Relaxed surfaces of SrCN2 (P63/mmc)

Miller indices refer to the conventional cell with roughly a = 4.0 Å, c = 10.2 Å. A slab's termination, or an adsorbate's site, needn't be the most stable one. Unless it was free, the lattice is the bulk crystal's, which may come from another functional.

A (10-10) slab (6 C, 12 N and 6 Sr atoms), relaxed in r2SCAN:
24
Lattice="3.9667 0 0 0 10.0899 0 0 0 24.5607" pbc="T T F"
N 0 6.338 7.91
C 0 7.567 7.892
N 0 8.797 7.91
Sr 1.983 5.177 8.878
Sr 1.983 9.958 8.878
N 0 1.291 9.953
C 0 2.522 9.961
N 0 3.754 9.953
N 1.983 6.339 11.179
C 1.983 7.567 11.178
N 1.983 8.796 11.179
Sr 0 0 12.28
Sr 0 5.045 12.28
N 1.983 1.294 13.382
C 1.983 2.522 13.383
N 1.983 3.751 13.382
N 0 6.336 14.608
C 0 7.567 14.599
N 0 8.799 14.608
Sr 1.983 0.132 15.683
Sr 1.983 4.913 15.683
N 0 1.293 16.651
C 0 2.522 16.669
N 0 3.752 16.651

A (10-11) slab (16 C, 32 N and 16 Sr atoms), relaxed in r2SCAN:
64
Lattice="7.9334 0 0 1.9833 10.6586 0 0 0 28.4078" pbc="T T F"
Sr 1.994 10.568 7.934
N 5.923 6.19 8.608
N 1.988 6.292 8.774
C 1.989 7.471 9.073
N 1.777 0.871 9.196
N 6.181 0.883 9.187
C 5.943 7.298 9.153
Sr 3.977 4.811 9.411
N 1.989 8.673 9.388
Sr 7.902 4.896 9.463
C 1.866 2.038 9.56
C 6.068 2.035 9.589
N 5.968 8.388 9.716
N 1.957 3.214 9.921
N 5.953 3.196 9.987
Sr 4.032 9.523 10.911
Sr 7.881 9.544 10.914
N 3.965 5.241 11.92
N 7.927 5.253 11.969
C 3.951 6.408 12.32
C 7.946 6.426 12.349
N 1.994 10.385 12.421
N 5.951 10.41 12.459
Sr 1.98 3.628 12.567
Sr 5.947 3.644 12.605
N 3.938 7.567 12.719
N 7.964 7.593 12.724
C 7.937 0.886 12.825
C 3.966 0.909 12.869
N 7.931 2.051 13.231
N 3.964 2.071 13.274
Sr 5.945 8.418 14.199
Sr 1.989 8.471 14.209
N 1.986 4.159 15.134
N 5.953 4.179 15.177
C 1.984 5.321 15.539
C 5.946 5.344 15.583
N 3.995 9.321 15.689
N 7.903 9.296 15.684
Sr 3.97 2.602 15.841
Sr 7.937 2.586 15.803
N 1.983 6.479 15.949
N 5.939 6.503 15.986
C 3.982 10.481 16.088
C 7.921 10.462 16.059
N 5.956 0.977 16.438
N 1.985 0.989 16.488
Sr 7.985 7.344 17.494
Sr 3.901 7.365 17.497
N 7.931 3.034 18.421
N 3.993 3.016 18.487
N 1.966 8.5 18.692
C 4.084 4.192 18.847
C 7.816 4.195 18.819
Sr 5.982 1.334 18.945
Sr 1.973 1.419 18.997
N 5.944 8.216 19.02
N 7.702 5.347 19.22
N 4.173 5.359 19.211
C 5.944 9.418 19.335
C 1.991 9.59 19.254
N 5.946 10.596 19.633
N 0.027 0.04 19.799
Sr 5.94 6.321 20.473

A (21-30) slab (16 C, 32 N and 16 Sr atoms), relaxed in r2SCAN:
64
Lattice="10.0899 0 0 0 10.4949 0 0 0 25.3544" pbc="T T F"
N 6.336 9.61 7.787
C 7.567 9.617 7.774
N 8.798 9.61 7.787
Sr 5.093 7.518 8.333
Sr 10.041 7.518 8.333
C 2.522 5.501 8.647
N 1.294 5.504 8.652
N 3.751 5.504 8.652
N 6.339 2.923 9.207
C 7.567 2.928 9.202
N 8.796 2.923 9.207
Sr 5.214 0.743 9.425
Sr 9.921 0.743 9.425
N 1.293 9.04 9.831
C 2.522 9.035 9.836
N 3.752 9.04 9.831
N 6.339 6.766 10.36
C 7.567 6.769 10.363
N 8.796 6.766 10.36
Sr 0.058 4.462 10.666
Sr 4.987 4.462 10.666
N 1.293 2.142 11.102
C 2.522 2.137 11.107
N 3.752 2.142 11.102
N 6.339 10.426 11.592
C 7.567 10.425 11.592
N 8.796 10.426 11.592
Sr 0.048 8.221 12.099
Sr 4.997 8.221 12.099
N 1.292 5.982 12.487
C 2.522 5.983 12.492
N 3.753 5.982 12.487
N 6.337 3.763 12.867
C 7.567 3.762 12.863
N 8.798 3.763 12.867
Sr 5.093 1.525 13.255
Sr 10.042 1.525 13.255
N 1.294 9.814 13.763
C 2.522 9.815 13.762
N 3.751 9.814 13.763
C 7.567 7.608 14.247
N 6.338 7.604 14.252
N 8.797 7.604 14.252
Sr 5.103 5.283 14.688
Sr 10.032 5.283 14.688
N 1.294 2.979 14.994
C 2.522 2.976 14.991
N 3.751 2.979 14.994
N 6.338 0.705 15.523
C 7.567 0.711 15.519
N 8.797 0.705 15.523
Sr 0.169 9.002 15.929
Sr 4.876 9.002 15.929
N 1.294 6.822 16.147
N 3.751 6.822 16.147
C 2.522 6.818 16.152
N 6.339 4.241 16.702
C 7.567 4.245 16.707
N 8.796 4.241 16.702
Sr 0.049 2.227 17.022
Sr 4.996 2.227 17.022
N 1.291 0.135 17.567
C 2.522 0.128 17.58
N 3.753 0.135 17.567
